Relaxed structures: Pm-3m VTc(100) on Fm-3m YP(100)

9 cells of VTc(100) on 5 of YP(100), with [001] along [01-3]; the film is strained by −0.5% and −0.5% in the plane and +0.4% along its normal. The learned potential PET-MAD placed the film on the substrate, for up to three pairs of terminations. DFT then relaxed up to 6 Å on each side of the interface, with the rest of the substrate held and the rest of the film rigid, and the same atoms of each slab alone.

The interface (25 P, 36 Tc, 36 V and 25 Y atoms), relaxed in r2SCAN+rVV10:
122
Lattice="4.009 8.018 0 -8.018 4.009 0 0 0 38.4" pbc="T T F"
P -2.004 2.008 7.272
P -6.013 6.017 7.272
P -2.004 6.017 7.272
P 2.005 6.017 7.272
P -2.004 10.026 7.272
Y -0.001 0.004 7.391
Y -4.01 4.013 7.391
Y -0.001 4.013 7.391
Y -4.01 8.022 7.391
Y -0.001 8.022 7.391
P -0.003 0.002 10.145
Y -2.005 2.006 10.118
P -4.012 4.011 10.145
P -0.003 4.011 10.145
Y -6.014 6.015 10.118
Y -2.005 6.015 10.118
Y 2.004 6.015 10.118
P -4.012 8.02 10.145
P -0.003 8.02 10.145
Y -2.005 10.024 10.118
Y 0 0 12.963
P -2.005 2.005 12.963
Y -4.009 4.009 12.963
Y 0 4.009 12.963
P -6.013 6.014 12.963
P -2.004 6.014 12.963
P 2.004 6.013 12.963
Y -4.009 8.018 12.963
Y 0 8.018 12.963
P -2.004 10.023 12.963
P -8.015 4.007 15.749
P 0.008 4.039 15.74
Y -1.975 6.027 15.73
Y -2.021 10.024 15.73
Y -2.002 2.05 15.791
P -4.002 4.015 15.82
Y -5.996 5.998 15.777
Y 2.015 6.031 15.797
P -3.974 8.011 15.835
P -0.013 8.051 15.858
Y 0.268 4.036 18.446
Y 3.825 8.096 18.456
Y -4.041 4.004 18.616
P -6.044 5.894 18.604
Y -3.993 7.763 18.635
P -1.908 2.232 18.711
P 2.028 6.063 18.733
Y 0.024 8.297 18.671
P -1.678 6.005 19.394
P -2.322 10.025 19.375
Tc 0.624 6.442 20.793
Tc -4.706 9.499 20.808
Tc -1.029 3.896 20.862
Tc -6.098 6.606 20.929
Tc -2.023 7.995 20.884
Tc -1.961 1.282 20.953
Tc -4.679 2.543 21.046
Tc -7.124 3.914 20.984
Tc -3.377 5.422 21.024
V 1.264 4.601 22.217
V -0.026 1.949 22.32
V -1.381 5.936 22.306
V 2.689 7.299 22.264
V -4.072 7.361 22.266
V 0.013 8.584 22.281
V -2.684 9.997 22.342
V -2.712 3.278 22.378
V -5.356 4.656 22.372
Tc 0.642 6.623 23.839
Tc -4.712 9.308 23.848
Tc -2.024 1.272 23.893
Tc -4.694 2.62 23.924
Tc -7.376 3.967 23.9
Tc -0.696 3.956 23.865
Tc -3.376 5.306 23.913
Tc -6.047 6.646 23.883
Tc -2.03 7.968 23.871
V -0.027 1.956 25.332
V -2.703 3.285 25.343
V -5.368 4.639 25.341
V 1.305 4.631 25.307
V -1.361 5.966 25.317
V -4.037 7.318 25.314
V 2.645 7.293 25.316
V -0.025 8.618 25.316
V -2.7 9.969 25.326
Tc -2.032 1.287 26.87
Tc -4.705 2.624 26.87
Tc -7.377 3.96 26.87
Tc -0.695 3.96 26.87
Tc -3.368 5.296 26.87
Tc -6.041 6.633 26.87
Tc 0.641 6.633 26.87
Tc -2.032 7.969 26.87
Tc -4.705 9.305 26.87
V -0.028 1.957 28.316
V -2.7 3.293 28.316
V -5.373 4.63 28.316
V 1.309 4.63 28.316
V -1.364 5.966 28.316
V -4.037 7.302 28.316
V 2.645 7.302 28.316
V -0.028 8.639 28.316
V -2.7 9.975 28.316
Tc -2.033 1.287 29.907
Tc -4.706 2.623 29.907
Tc -7.378 3.96 29.907
Tc -0.697 3.96 29.907
Tc -3.369 5.296 29.907
Tc -6.042 6.633 29.907
Tc 0.639 6.633 29.907
Tc -2.033 7.969 29.907
Tc -4.706 9.305 29.907
V -0.021 1.958 31.194
V -2.693 3.295 31.194
V -5.366 4.631 31.194
V 1.316 4.631 31.194
V -1.357 5.968 31.194
V -4.03 7.304 31.194
V 2.652 7.304 31.194
V -0.021 8.64 31.194
V -2.693 9.976 31.194

The strained slab of Pm-3m VTc(100) alone (36 Tc and 36 V atoms), relaxed in r2SCAN+rVV10:
72
Lattice="4.009 8.018 0 -8.018 4.009 0 0 0 24" pbc="T T F"
Tc -2.018 1.358 6.895
Tc -4.693 2.687 6.896
Tc -7.376 4.005 6.896
Tc -0.658 4.019 6.896
Tc -3.336 5.348 6.896
Tc -6.018 6.668 6.896
Tc 0.66 6.7 6.895
Tc -2.015 8.028 6.896
Tc -4.695 9.349 6.896
V -0.004 1.996 8.2
V -2.677 3.334 8.201
V -5.349 4.67 8.2
V 1.333 4.668 8.201
V -1.339 6.006 8.2
V -4.012 7.342 8.2
V 2.669 7.34 8.2
V -0.003 8.678 8.2
V -2.676 10.015 8.201
Tc -2.01 1.331 9.784
Tc -4.682 2.667 9.784
Tc -7.355 4.003 9.784
Tc -0.672 4.003 9.784
Tc -3.345 5.34 9.785
Tc -6.018 6.675 9.784
Tc 0.663 6.676 9.784
Tc -2.009 8.012 9.784
Tc -4.682 9.348 9.784
V -0.005 1.998 11.23
V -2.677 3.335 11.231
V -5.35 4.67 11.231
V 1.332 4.67 11.231
V -1.34 6.007 11.231
V -4.014 7.343 11.231
V 2.667 7.343 11.23
V -0.005 8.681 11.231
V -2.678 10.016 11.231
Tc -2.01 1.331 12.778
Tc -4.683 2.668 12.778
Tc -7.355 4.004 12.778
Tc -0.674 4.004 12.778
Tc -3.346 5.34 12.778
Tc -6.019 6.677 12.778
Tc 0.663 6.677 12.778
Tc -2.01 8.013 12.778
Tc -4.683 9.349 12.778
V -0.006 2.001 14.224
V -2.679 3.337 14.224
V -5.351 4.674 14.224
V 1.33 4.674 14.224
V -1.342 6.01 14.224
V -4.015 7.346 14.224
V 2.667 7.346 14.224
V -0.006 8.683 14.224
V -2.679 10.019 14.224
Tc -2.011 1.331 15.814
Tc -4.684 2.667 15.814
Tc -7.357 4.004 15.814
Tc -0.675 4.004 15.814
Tc -3.348 5.34 15.814
Tc -6.02 6.676 15.814
Tc 0.661 6.677 15.814
Tc -2.011 8.013 15.814
Tc -4.684 9.349 15.814
V 0.001 2.002 17.101
V -2.671 3.339 17.101
V -5.344 4.675 17.101
V 1.338 4.675 17.101
V -1.335 6.011 17.101
V -4.008 7.348 17.101
V 2.674 7.348 17.101
V 0.001 8.684 17.101
V -2.671 10.021 17.101

The interface (25 P, 36 Tc, 36 V and 25 Y atoms), relaxed in r2SCAN+rVV10:
122
Lattice="4.009 8.018 0 -8.018 4.009 0 0 0 38.4" pbc="T T F"
P -2.004 2.008 7.199
P -6.013 6.017 7.199
P -2.004 6.017 7.199
P 2.005 6.017 7.199
P -2.004 10.026 7.199
Y -0.001 0.004 7.318
Y -4.01 4.013 7.318
Y -0.001 4.013 7.318
Y -4.01 8.022 7.318
Y -0.001 8.022 7.318
Y -2.005 2.006 10.045
Y -6.014 6.015 10.045
Y -2.005 6.015 10.045
Y 2.004 6.015 10.045
Y -2.005 10.024 10.045
P -0.003 0.002 10.072
P -4.012 4.011 10.072
P -0.003 4.011 10.072
P -4.012 8.02 10.072
P -0.003 8.02 10.072
Y 0 0 12.89
P -2.005 2.005 12.89
Y -4.009 4.009 12.89
Y 0 4.009 12.89
P -6.013 6.014 12.89
P -2.004 6.014 12.89
P 2.004 6.013 12.89
Y -4.009 8.018 12.89
Y 0 8.018 12.89
P -2.004 10.023 12.89
Y -2.004 6.012 15.641
Y -1.99 2.011 15.716
P -3.998 4.011 15.713
P -0.003 4.018 15.713
Y -6.005 5.997 15.715
Y 1.996 6.026 15.716
P -4.006 8.006 15.713
P -0.01 8.013 15.714
Y -2.019 10.012 15.716
P -4.009 12.025 15.729
Y -3.977 3.881 18.433
Y 0.125 4.038 18.434
Y -4.132 7.982 18.434
Y -0.033 8.137 18.436
Y -4.008 12.024 18.437
P -1.93 2.093 18.682
P -5.922 5.936 18.68
P 1.914 6.083 18.682
P -2.077 9.928 18.679
P -2.006 6.007 19.333
V -1.58 3.934 20.826
V -4.076 5.577 20.828
V 0.061 6.431 20.829
V -2.435 8.071 20.831
V -2.512 1.399 20.94
V 2.598 5.495 20.942
V -6.612 6.508 20.94
V -1.498 10.608 20.942
V -4.014 12.014 21.248
Tc -3.389 3.35 22.267
Tc 0.645 4.619 22.266
Tc -2.007 6.003 22.259
Tc -4.66 7.385 22.268
Tc -0.624 8.655 22.268
Tc -0.691 1.997 22.375
Tc -6.012 4.686 22.375
Tc 1.997 7.318 22.376
Tc -3.323 10.006 22.375
V -1.367 4 23.834
V -4.01 5.362 23.834
V -0.006 6.642 23.834
V -2.647 8.004 23.835
V 1.336 2.679 23.892
V -5.351 9.324 23.893
V 1.315 9.345 23.892
V -1.321 10.676 23.892
V -4.012 12.015 23.973
Tc -0.683 2 25.338
Tc -3.345 3.334 25.312
Tc -6.009 4.677 25.338
Tc 0.66 4.664 25.312
Tc -2.007 6.002 25.3
Tc -4.675 7.339 25.313
Tc 1.994 7.326 25.338
Tc -0.67 8.669 25.313
Tc -3.332 10.003 25.338
V -1.339 3.997 26.869
V -4.012 5.333 26.869
V -6.685 6.67 26.869
V -0.003 6.67 26.869
V -2.676 8.006 26.869
V -5.348 9.342 26.869
V 1.333 9.342 26.869
V -1.339 10.679 26.869
V -4.012 12.015 26.869
Tc -0.669 1.993 28.322
Tc -3.342 3.329 28.322
Tc -6.015 4.666 28.322
Tc 0.667 4.666 28.322
Tc -2.006 6.002 28.322
Tc -4.678 7.338 28.322
Tc 2.003 7.338 28.322
Tc -0.669 8.675 28.322
Tc -3.342 10.011 28.322
V -1.338 3.998 29.92
V -4.01 5.335 29.92
V -6.683 6.671 29.92
V -0.001 6.671 29.92
V -2.674 8.007 29.92
V -5.347 9.344 29.92
V 1.335 9.344 29.92
V -1.338 10.68 29.92
V -4.01 12.016 29.92
Tc -0.665 1.991 31.22
Tc -3.337 3.328 31.22
Tc -6.01 4.664 31.22
Tc 0.672 4.664 31.22
Tc -2.001 6 31.22
Tc -4.674 7.337 31.22
Tc 2.008 7.337 31.22
Tc -0.665 8.673 31.22
Tc -3.337 10.009 31.22

The strained slab of Pm-3m VTc(100) alone (36 Tc and 36 V atoms), relaxed in r2SCAN+rVV10:
72
Lattice="4.009 8.018 0 -8.018 4.009 0 0 0 24" pbc="T T F"
V -1.339 3.992 6.86
V -4.012 5.328 6.86
V -6.685 6.664 6.86
V -0.003 6.664 6.86
V -2.676 8.001 6.86
V -5.348 9.337 6.86
V 1.333 9.337 6.86
V -1.34 10.673 6.86
V -4.012 12.01 6.86
Tc -0.672 1.987 8.175
Tc -3.345 3.323 8.175
Tc -6.018 4.66 8.175
Tc 0.664 4.66 8.175
Tc -2.009 5.996 8.175
Tc -4.681 7.332 8.175
Tc 2 7.332 8.175
Tc -0.673 8.669 8.175
Tc -3.345 10.005 8.175
V -1.341 3.991 9.766
V -4.013 5.328 9.766
V -6.686 6.664 9.766
V -0.004 6.664 9.766
V -2.677 8.001 9.766
V -5.35 9.337 9.766
V 1.332 9.337 9.766
V -1.341 10.673 9.766
V -4.013 12.009 9.766
Tc -0.672 1.987 11.201
Tc -3.345 3.324 11.201
Tc -6.018 4.66 11.201
Tc 0.664 4.66 11.201
Tc -2.009 5.996 11.201
Tc -4.681 7.333 11.201
Tc 2 7.333 11.201
Tc -0.673 8.669 11.201
Tc -3.345 10.005 11.201
V -1.341 3.992 12.75
V -4.014 5.328 12.75
V -6.686 6.664 12.75
V -0.005 6.664 12.75
V -2.677 8.001 12.75
V -5.35 9.337 12.75
V 1.332 9.337 12.75
V -1.341 10.673 12.75
V -4.014 12.01 12.75
Tc -0.671 1.988 14.203
Tc -3.344 3.324 14.203
Tc -6.016 4.66 14.203
Tc 0.665 4.66 14.203
Tc -2.007 5.997 14.203
Tc -4.68 7.333 14.203
Tc 2.002 7.333 14.203
Tc -0.671 8.669 14.203
Tc -3.344 10.006 14.203
V -1.339 3.993 15.801
V -4.012 5.329 15.801
V -6.684 6.666 15.801
V -0.003 6.666 15.801
V -2.676 8.002 15.801
V -5.348 9.338 15.801
V 1.333 9.338 15.801
V -1.339 10.675 15.801
V -4.012 12.011 15.801
Tc -0.666 1.986 17.101
Tc -3.339 3.322 17.101
Tc -6.012 4.659 17.101
Tc 0.67 4.659 17.101
Tc -2.002 5.995 17.101
Tc -4.675 7.332 17.101
Tc 2.006 7.332 17.101
Tc -0.666 8.668 17.101
Tc -3.339 10.004 17.101
